Relaxed structures: amorphous Y45Zr33Ti22

A learned potential made each cell by melting and quenching, and DFT then relaxed it at 0 K.

A cell of the glass, with its volume free (Ti22Y44Zr32), relaxed in r2SCAN:
98
Lattice="13.6876 0 0 0 13.6876 0 0 0 13.6876" pbc="T T T"
Zr 3.052 0.599 0.222
Y 11.571 2.791 0.241
Y 0.418 5.719 0.484
Y 2.425 11.282 0.692
Ti 11.667 8.011 0.757
Y 5.391 9.485 0.96
Zr 1.152 2.53 1.197
Y 8.589 7.591 1.162
Zr 13.684 13.514 1.248
Y 7.3 0.444 1.449
Zr 0.808 8.545 1.637
Zr 3.346 6.8 1.654
Y 10.679 13.185 1.757
Ti 10.465 10.063 2.352
Zr 4.712 12.602 2.402
Y 4.442 2.436 2.481
Y 6.104 5.468 2.455
Y 11.471 5.466 2.633
Y 8.855 3.041 2.833
Ti 2.183 0.209 2.963
Zr 13.441 10.972 2.999
Y 7.796 11.312 3.262
Y 12.696 2.317 3.468
Y 3.008 9.908 3.638
Y 1.739 4.694 3.657
Ti 12.376 8.477 3.694
Y 6.667 8.299 4.19
Zr 9.865 7.806 4.276
Ti 3.963 6.825 4.597
Y 6.007 0.322 4.672
Ti 11.352 10.962 4.808
Zr 1.186 7.585 4.902
Y 9.626 0.082 4.97
Y 0.011 13.403 4.999
Zr 8.022 5.432 5.205
Ti 5.201 4.247 5.301
Zr 10.528 3.71 5.457
Zr 5.505 10.869 5.559
Zr 3.183 12.506 5.609
Zr 12.056 6.213 5.709
Y 2.623 2.061 5.82
Zr 7.696 2.617 5.891
Ti 8.965 10.088 5.94
Ti 13.572 3.82 6.197
Y 0.501 10.482 6.422
Zr 3.364 8.806 6.704
Ti 5.797 6.508 6.799
Zr 11.494 8.935 6.857
Y 2.919 5.352 7.049
Ti 9.424 7.147 6.957
Y 12.092 1.43 7.253
Zr 7.744 12.146 7.298
Zr 11.173 11.893 7.56
Y 5.414 0.822 7.786
Zr 6.605 9.332 7.764
Ti 6.196 4.054 7.856
Ti 8.975 4.313 7.906
Ti 11.767 4.37 8.077
Y 0.305 6.905 8.157
Y 1.482 13.457 8.249
Zr 4.367 11.264 8.423
Y 9.194 1.054 8.52
Zr 0.566 3.331 8.866
Zr 9.306 9.809 8.943
Zr 7.817 6.891 9.025
Y 4.561 7.479 9.507
Y 1.768 9.548 9.644
Y 11.045 6.805 9.726
Y 3.94 3.344 9.761
Ti 7.043 2.475 9.923
Zr 12.247 10.257 9.91
Ti 12.55 13.552 9.87
Y 6.908 12.604 10.413
Zr 11.452 2.549 10.503
Ti 9.178 4.42 10.633
Ti 6.436 4.946 10.587
Y 3.745 13.595 10.702
Zr 10.212 12.124 10.792
Y 2.016 6.008 10.902
Y 6.964 9.327 11.109
Zr 13.075 4.683 11.396
Ti 4.205 10.453 11.464
Y 0.979 1.846 11.573
Y 1.032 12.001 11.561
Ti 8.378 6.655 11.856
Zr 10.251 9.034 11.933
Zr 13.215 8.014 11.952
Y 9.105 1.045 12.2
Ti 12.158 0.188 12.466
Y 5.694 1.768 12.566
Y 5.319 6.694 12.807
Zr 10.747 5.698 12.902
Zr 2.667 8.464 12.859
Y 3.405 4.002 13.238
Ti 5.221 12.309 13.172
Y 7.895 4.111 13.398
Y 12.305 10.843 13.435
Y 8.427 11.19 13.56

A cell of the glass, with its volume free (Ti22Y46Zr34), relaxed in r2SCAN:
102
Lattice="13.8978 0 0 0 13.8978 0 0 0 13.8978" pbc="T T T"
Ti 4.512 13.05 0.322
Y 0.526 5.655 0.505
Y 6.253 3.196 0.676
Y 6.278 10.163 0.731
Ti 3.625 4.636 1.132
Y 11.584 8.959 1.177
Y 6.351 6.562 1.297
Y 1.064 9.827 1.408
Y 11.05 13.695 1.561
Y 9.449 2.589 1.733
Y 13.213 2.498 1.936
Y 10.78 5.761 1.928
Y 7.393 13.563 2.089
Zr 8.645 8.303 2.526
Zr 9.781 11.149 2.513
Y 4.076 1.554 2.556
Y 1.346 13.698 2.68
Ti 2.081 3.886 2.801
Y 2.673 7.012 2.805
Y 3.747 11.104 2.879
Zr 12.881 11.472 3.086
Zr 7.932 5.166 3.567
Ti 4.755 4.457 3.705
Zr 7.283 10.923 3.799
Y 13.791 5.064 4.03
Y 5.582 8.259 4.176
Y 13.273 8.494 4.167
Y 10.67 2.988 4.588
Ti 10.05 9.395 4.618
Ti 1.536 2.279 4.772
Y 7.322 2.371 4.929
Y 5.245 13.408 4.939
Y 12.913 0.29 5.028
Y 9.45 13.157 4.993
Zr 1.26 10.888 5.18
Y 10.883 6.259 5.353
Ti 2.802 8.423 5.358
Ti 2.144 13.619 5.706
Zr 8.157 7.337 5.806
Zr 5.931 5.52 5.912
Zr 12.122 11.04 5.969
Y 2.683 5.383 6.171
Zr 4.111 10.86 6.337
Y 4.278 2.537 6.461
Y 7.561 10.221 6.811
Y 13.075 3.401 6.926
Y 13.692 6.902 7.062
Zr 10.541 8.854 7.333
Zr 5.072 8.265 7.486
Ti 2.106 9.146 7.537
Y 10.294 1.337 7.604
Zr 7.148 13.057 7.642
Y 9.029 4.596 7.678
Ti 1.688 11.985 7.908
Zr 1.58 1.286 8.008
Zr 9.973 11.979 8.178
Zr 4.052 13.646 8.155
Zr 7.096 2.001 8.267
Y 12.854 13.273 8.329
Y 5.705 4.959 9.007
Ti 11.095 6.908 9.041
Y 13.46 9.884 8.955
Ti 5.278 11.155 9.028
Zr 1.66 3.978 9.152
Y 8.036 7.691 9.158
Ti 13.35 2.083 9.733
Y 3.158 7.047 9.656
Zr 11.952 4.551 9.814
Ti 4.268 2.241 9.884
Zr 2.778 10.37 10.027
Zr 7.852 11.147 10.032
Zr 0.2 6.54 10.11
Ti 5.966 0.185 10.163
Ti 8.496 0.151 10.269
Zr 10.526 2.258 10.614
Y 10.726 9.725 10.672
Zr 0.604 12.466 10.793
Zr 9.253 5.313 10.862
Ti 1.763 1.785 10.998
Zr 11.017 13.145 11.023
Zr 7.189 2.745 11.214
Y 5.736 8.805 11.177
Zr 3.435 13.278 11.187
Ti 0.24 3.931 11.751
Y 3.388 4.443 11.922
Ti 5.762 11.8 11.936
Zr 6.416 5.616 12.122
Y 0.719 8.943 12.13
Y 11.835 6.75 12.292
Ti 4.607 1.597 12.6
Y 13.001 1.058 12.693
Ti 9.756 1.349 12.887
Zr 7.125 0.329 12.965
Y 8.667 7.969 12.993
Zr 3.362 10.739 13.046
Ti 11.453 3.773 13.082
Y 9.067 11.65 13.206
Y 12.556 11.44 13.287
Y 3.642 7.523 13.4
Zr 8.772 4.665 13.547
Zr 1.607 13.05 13.613
Zr 2.061 2.32 13.889

A cell of the glass, with its volume free (Ti22Y44Zr32), relaxed in r2SCAN:
98
Lattice="13.6913 0 0 0 13.6913 0 0 0 13.6913" pbc="T T T"
Zr 1.728 1.047 0.022
Y 13.325 3.631 0.149
Zr 1.756 8.477 0.269
Y 9.993 0.951 0.523
Y 12.265 9.166 0.491
Ti 6.255 7.917 0.645
Y 7.154 2.76 1.238
Zr 0.958 10.989 1.448
Y 10.134 11.45 1.393
Y 4.113 12.13 1.411
Zr 9.194 8.372 1.49
Zr 1.649 5.763 1.733
Y 12.154 6.333 1.832
Zr 6.887 10.587 1.882
Zr 4.042 1.725 1.997
Zr 7.516 5.868 1.956
Ti 12.926 1.125 2.054
Ti 1.522 2.649 2.388
Y 10.62 3.409 2.568
Y 4.523 4.97 2.728
Y 3.816 8.612 2.697
Ti 1.615 13.526 2.766
Y 6.849 0.131 3.135
Ti 0.636 8.436 3.057
Ti 12.862 12.258 3.225
Y 11.503 9.443 3.837
Y 10.411 0.373 3.852
Zr 13.469 4.211 3.936
Y 7.062 8.357 3.961
Y 9.572 6.306 4.193
Zr 1.791 10.964 4.208
Y 7.837 3.562 4.493
Zr 4.996 11.36 4.48
Ti 3.684 0.31 4.666
Y 8.551 11.276 4.718
Y 13.483 1.186 5.085
Zr 5.231 2.439 5.072
Y 2.023 6.388 5.129
Zr 2.398 3.022 5.173
Y 12.402 6.753 5.764
Y 5.655 6.086 5.915
Zr 3.619 9.122 5.902
Y 10.907 3.666 6.147
Y 11.736 11.872 6.246
Ti 6.029 13.437 6.175
Y 8.75 0.91 6.523
Zr 9.657 8.535 6.604
Ti 0.258 4.25 6.747
Y 0.495 9.379 6.784
Y 1.63 12.811 6.864
Y 6.524 9.289 7.097
Ti 4.407 11.629 7.343
Ti 3.966 1.298 7.363
Zr 8.569 5.724 7.476
Zr 6.447 3.342 7.614
Y 3.361 4.558 7.922
Ti 1.288 2.171 8.174
Y 8.869 11.417 8.246
Y 11.932 1.166 8.271
Zr 4.054 7.867 8.484
Ti 11.001 6.747 8.621
Zr 11.508 9.455 8.689
Y 0.642 6.751 8.992
Zr 9.084 2.649 9.065
Zr 12.134 4.238 9.202
Y 6.541 0.43 9.293
Ti 6.238 5.926 9.266
Zr 2.605 10.423 9.269
Y 13.183 11.98 9.429
Ti 3.423 13.158 9.406
Zr 8.419 8.109 9.472
Zr 3.464 2.217 10.133
Y 5.767 10.78 10.241
Ti 6.269 3.308 10.411
Zr 8.984 5.173 10.501
Zr 0.785 0.856 10.714
Zr 1.185 3.9 10.654
Y 9.98 13.376 10.744
Ti 3.909 5.269 10.915
Ti 2.965 7.896 11.037
Y 0.138 9.415 11.263
Ti 5.823 7.737 11.424
Y 11.477 2.463 11.576
Y 10.212 10.172 11.567
Y 11.938 6.478 11.661
Zr 8.316 2.168 11.872
Y 2.361 11.984 12.149
Ti 1.401 6.048 12.431
Zr 8.759 7.323 12.439
Y 4.991 1.044 12.554
Y 6.279 4.938 12.828
Ti 7.433 9.635 12.848
Zr 4.481 9.709 12.899
Y 7.407 12.629 13.081
Y 12.756 12.786 13.09
Zr 3.056 3.718 13.259
Ti 3.842 6.686 13.299
Zr 9.609 4.825 13.589

A cell of the glass, with its volume free (Ti22Y46Zr34), relaxed in r2SCAN:
102
Lattice="13.8649 0 0 0 13.8649 0 0 0 13.8649" pbc="T T T"
Y 8.295 1.779 0.233
Zr 4.261 3.649 0.515
Ti 1.532 5.144 0.461
Y 10.548 7.251 0.576
Y 2.381 0.688 0.899
Zr 10.373 4.006 1.224
Zr 7.273 4.736 1.527
Y 11.033 0.617 1.676
Y 13.604 12.466 1.732
Ti 5.294 12.701 1.665
Y 13.725 2.846 1.792
Y 2.698 10.846 1.829
Ti 7.991 7.98 1.948
Zr 9.961 11.255 1.932
Zr 13.001 6.09 2.107
Y 5.046 6.896 2.111
Ti 5.889 1.814 2.369
Zr 7.029 10.609 2.497
Ti 7.872 13.462 2.738
Zr 13.25 9.342 2.981
Y 2.883 3.717 3.13
Y 1.999 7.151 3.095
Ti 10.349 8.732 3.393
Zr 8.379 2.644 3.474
Y 9.817 5.661 3.681
Y 3.56 0.235 3.882
Zr 5.878 4.272 4.174
Zr 11.858 12.069 4.218
Y 0.402 0.838 4.429
Y 11.457 2.592 4.396
Y 4.387 9.698 4.558
Zr 0.239 4.901 4.797
Ti 12.185 7.292 4.819
Y 7.074 7.556 4.825
Zr 6.231 12.377 4.758
Zr 8.928 10.651 4.953
Y 1.197 11.523 4.982
Y 9.388 13.803 5.441
Ti 11.746 9.711 5.599
Y 6.193 1.496 5.761
Y 3.946 6.392 5.918
Y 0.965 8.241 6.022
Ti 9.767 7.922 6.098
Y 3.03 2.97 6.246
Y 8.147 4.217 6.409
Y 11.571 4.875 6.656
Y 3.977 12.534 6.922
Zr 0.031 2.777 7.036
Y 12.39 13.758 7.078
Y 6.708 10.236 7.321
Zr 1.011 5.535 7.726
Zr 1.592 0.387 7.782
Zr 10.454 11.228 7.826
Zr 6.731 7.109 7.987
Y 3.329 9.513 8.095
Y 13.825 10.932 8.109
Y 5.315 4.223 8.174
Y 12.183 7.895 8.22
Y 10.332 2.158 8.405
Y 7.809 13.299 8.356
Ti 9.107 8.911 8.673
Y 9.555 5.848 8.932
Y 4.596 1.038 9.259
Zr 2.101 3.263 9.442
Y 3.793 6.559 9.496
Ti 1.083 7.909 9.554
Ti 10.623 13.403 9.909
Y 7.596 2.797 10.006
Y 12.655 4.282 9.955
Zr 13.564 1.045 10.062
Zr 2.031 12.081 10.151
Ti 11.226 9.817 10.545
Ti 7.011 5.879 10.735
Y 6.505 8.853 10.693
Zr 8.901 11.222 10.666
Y 5.446 11.965 10.709
Ti 12.885 12.175 10.833
Ti 0.058 9.761 11.068
Ti 9.308 7.701 11.306
Zr 8.409 0.183 11.419
Zr 3.957 3.642 11.418
Zr 3.007 9.543 11.395
Zr 1.386 5.713 11.453
Zr 12.426 7.219 11.527
Zr 2.366 0.712 11.554
Zr 11.172 1.767 12.06
Y 9.521 4.635 12.08
Zr 1.073 2.884 12.506
Ti 6.472 4.104 12.617
Y 4.277 6.505 12.837
Ti 1.014 11.417 12.823
Zr 10.715 12.717 12.831
Y 5.399 0.959 12.851
Ti 13.578 0.265 12.964
Ti 3.484 12.243 13.019
Zr 12.596 4.492 13.251
Ti 7.536 6.975 13.27
Zr 8.758 9.668 13.408
Y 12.144 10.049 13.589
Y 1.084 8.161 13.739
Y 5.364 9.861 13.795
Zr 7.63 12.395 13.788

A cell of the glass, with its volume free (Ti22Y44Zr32), relaxed in r2SCAN:
98
Lattice="13.7152 0 0 0 13.7152 0 0 0 13.7152" pbc="T T T"
Ti 3.563 8.827 0.004
Y 9.321 2.875 0.103
Zr 11.022 8.458 0.202
Ti 6.133 9.704 0.271
Zr 12.376 13.711 0.47
Zr 1.164 1.45 0.659
Y 6.321 1.153 0.77
Zr 1.338 12.164 0.799
Y 7.959 6.936 0.987
Ti 3.534 2.955 1.525
Ti 6.025 4.31 1.465
Zr 12.2 10.898 1.476
Ti 5.472 11.874 1.591
Y 11.172 5.754 1.718
Y 0.451 8.004 1.708
Y 4.04 6.719 1.987
Ti 3.428 0.136 2.085
Y 8.812 10.414 2.088
Y 0.698 4.547 2.592
Y 2.87 10.26 2.804
Ti 0.208 13.595 2.89
Y 11.898 2.214 3.068
Y 8.441 0.029 3.215
Y 5.996 9.108 3.237
Ti 11.417 12.979 3.418
Y 8.434 3.647 3.518
Zr 11.714 8.563 3.46
Zr 5.378 2.151 3.56
Zr 2.138 1.951 3.848
Ti 6.177 5.762 3.876
Zr 3.566 4.559 4.112
Y 8.953 7.424 4.464
Y 5.415 12.555 4.513
Ti 2.319 12.923 4.497
Y 13.679 10.897 4.791
Y 11.567 5.272 5.034
Y 0.937 7.294 5.143
Zr 4.268 7.361 5.174
Y 10.322 10.779 5.304
Zr 13.294 0.507 5.531
Zr 10.152 1.105 5.636
Zr 7.245 1.533 5.749
Ti 5.918 3.855 5.942
Ti 11.531 8.098 6.219
Y 1.055 3.802 6.321
Y 3.24 10.052 6.299
Y 6.706 9.624 6.416
Y 3.984 1.433 6.479
Ti 8.778 3.823 6.709
Y 8.067 12.492 6.864
Y 7.028 6.436 7.079
Zr 11.627 3.27 7.409
Ti 4.878 12.17 7.545
Y 3.698 5.473 7.569
Y 1.674 12.968 7.615
Zr 13.103 6.188 7.956
Y 11.665 12.998 8.092
Zr 10.181 5.936 8.152
Y 13.186 9.91 8.234
Ti 1.9 7.819 8.301
Ti 6.518 0.609 8.482
Zr 9.399 1.596 8.531
Y 9.493 9.499 8.527
Zr 6.645 3.741 8.812
Zr 4.947 8.297 8.921
Y 0.316 2.149 9.027
Y 3.648 2.723 9.497
Zr 6.421 11.13 9.522
Y 2.749 10.477 9.815
Ti 1.514 5.271 9.955
Ti 0.302 7.826 10.229
Zr 8.88 12.785 10.19
Y 4.321 13.427 10.248
Zr 12.203 4.662 10.33
Zr 9.227 3.991 10.388
Zr 4.561 5.54 10.541
Y 7.679 7.001 10.49
Zr 11.132 7.7 10.548
Ti 2.925 7.754 11.078
Y 11.362 1.287 11.166
Y 7.071 1.652 11.266
Y 0.848 13.249 11.428
Ti 5.28 9.352 11.569
Y 11.681 11.022 11.585
Zr 1.505 2.836 11.783
Y 8.597 9.733 12.097
Zr 7.138 4.663 12.354
Ti 10.276 5.783 12.458
Zr 13.036 6.626 12.547
Zr 6.652 12.179 12.453
Zr 4.559 3.475 12.682
Y 0.767 9.654 12.673
Ti 5.318 6.896 12.827
Zr 3.817 11.517 12.923
Zr 3.585 0.75 12.998
Y 2.227 5.633 13.207
Y 12.587 3.564 13.377
Y 9.501 12.924 13.645

A cell of the glass, with its volume free (Ti22Y46Zr34), relaxed in r2SCAN:
102
Lattice="13.8613 0 0 0 13.8613 0 0 0 13.8613" pbc="T T T"
Zr 12.426 2.171 0.033
Zr 0.863 4.351 0.139
Y 7.06 9.919 0.188
Zr 11.007 8.053 0.427
Y 2.186 1.431 0.711
Zr 9.747 3.737 0.686
Y 5.242 7.334 0.849
Zr 12.838 12.973 0.949
Y 4.654 3.879 0.95
Y 8.412 12.799 1.143
Zr 13.524 6.86 1.324
Y 5.064 13.106 1.307
Zr 7.21 2.014 1.554
Zr 10.926 10.827 1.698
Ti 2.5 6.296 1.764
Zr 4.089 10.372 1.756
Y 0.453 9.787 2.402
Y 10.577 0.784 2.536
Zr 12.497 4.076 2.463
Zr 8.875 8.7 2.477
Zr 7.462 4.897 2.574
Ti 13.579 1.144 2.719
Zr 10.258 6.108 2.704
Zr 1.795 12.68 2.655
Y 1.571 3.451 3.587
Y 4.323 1.505 3.717
Zr 6.417 7.771 3.741
Zr 7.051 10.849 3.67
Zr 9.78 3.484 4.003
Zr 12.758 12.424 3.973
Y 4.318 5.254 4.084
Y 3.176 8.593 4.101
Y 11.767 8.638 4.12
Y 0.584 6.449 4.39
Y 7.56 0.4 4.518
Zr 9.696 11.672 4.481
Y 4.413 11.973 4.61
Zr 12.542 2.446 5.106
Ti 8.697 5.885 5.185
Zr 1.462 11.157 5.252
Y 6.706 3.546 5.395
Y 1.19 0.525 5.541
Zr 11.563 5.274 5.558
Y 8.692 8.859 5.85
Y 10.513 0.129 6.129
Ti 5.668 9.493 6.101
Ti 6.279 6.696 6.388
Zr 0.496 8.753 6.459
Zr 7.254 12.082 6.72
Y 11.991 11.016 6.845
Y 3.267 6.697 6.9
Y 0.543 4.145 7.013
Y 3.691 3.13 7.072
Y 4.192 13.588 7.29
Y 9.557 3.183 7.43
Y 11.761 7.712 7.636
Ti 6.705 1.726 7.825
Y 3.135 10.058 7.873
Ti 6.382 4.442 8.255
Y 0.837 12.446 8.278
Y 12.461 1.324 8.484
Y 8.756 6.414 8.508
Ti 0.788 6.77 8.611
Zr 6.126 8.255 8.685
Y 9.114 10.388 8.974
Ti 1.378 1.994 9.326
Y 12.066 4.824 9.259
Ti 0.152 9.279 9.423
Y 9.351 0.065 9.454
Y 5.7 11.127 9.516
Ti 6.267 0.328 9.613
Ti 4.431 6.069 9.579
Ti 2.042 4.543 9.683
Zr 4.809 3.016 10.12
Ti 2.617 8.07 10.17
Ti 7.749 2.727 10.337
Y 12.093 11.798 10.28
Y 3.317 13.638 10.661
Y 10.922 7.998 10.93
Zr 1.912 10.822 10.982
Zr 6.621 5.621 11.098
Zr 7.726 8.787 11.149
Zr 10.989 2.225 11.25
Ti 13.729 3.509 11.342
Zr 9.62 4.859 11.482
Ti 4.981 8.313 11.478
Ti 2.385 2.597 11.719
Y 0.131 6.788 11.687
Y 0.047 0.347 11.751
Y 7.686 12.405 11.83
Y 3.395 5.568 12.319
Zr 4.578 11.107 12.543
Y 5.565 1.251 12.596
Zr 9.984 10.474 12.645
Ti 8.717 1.394 12.844
Ti 10.736 13.479 12.773
Ti 7.371 3.711 13.025
Y 13.134 10.188 13.014
Ti 12.044 5.04 13.381
Y 2.406 8.681 13.475
Zr 2.255 12.204 13.604
Y 8.311 6.65 13.673
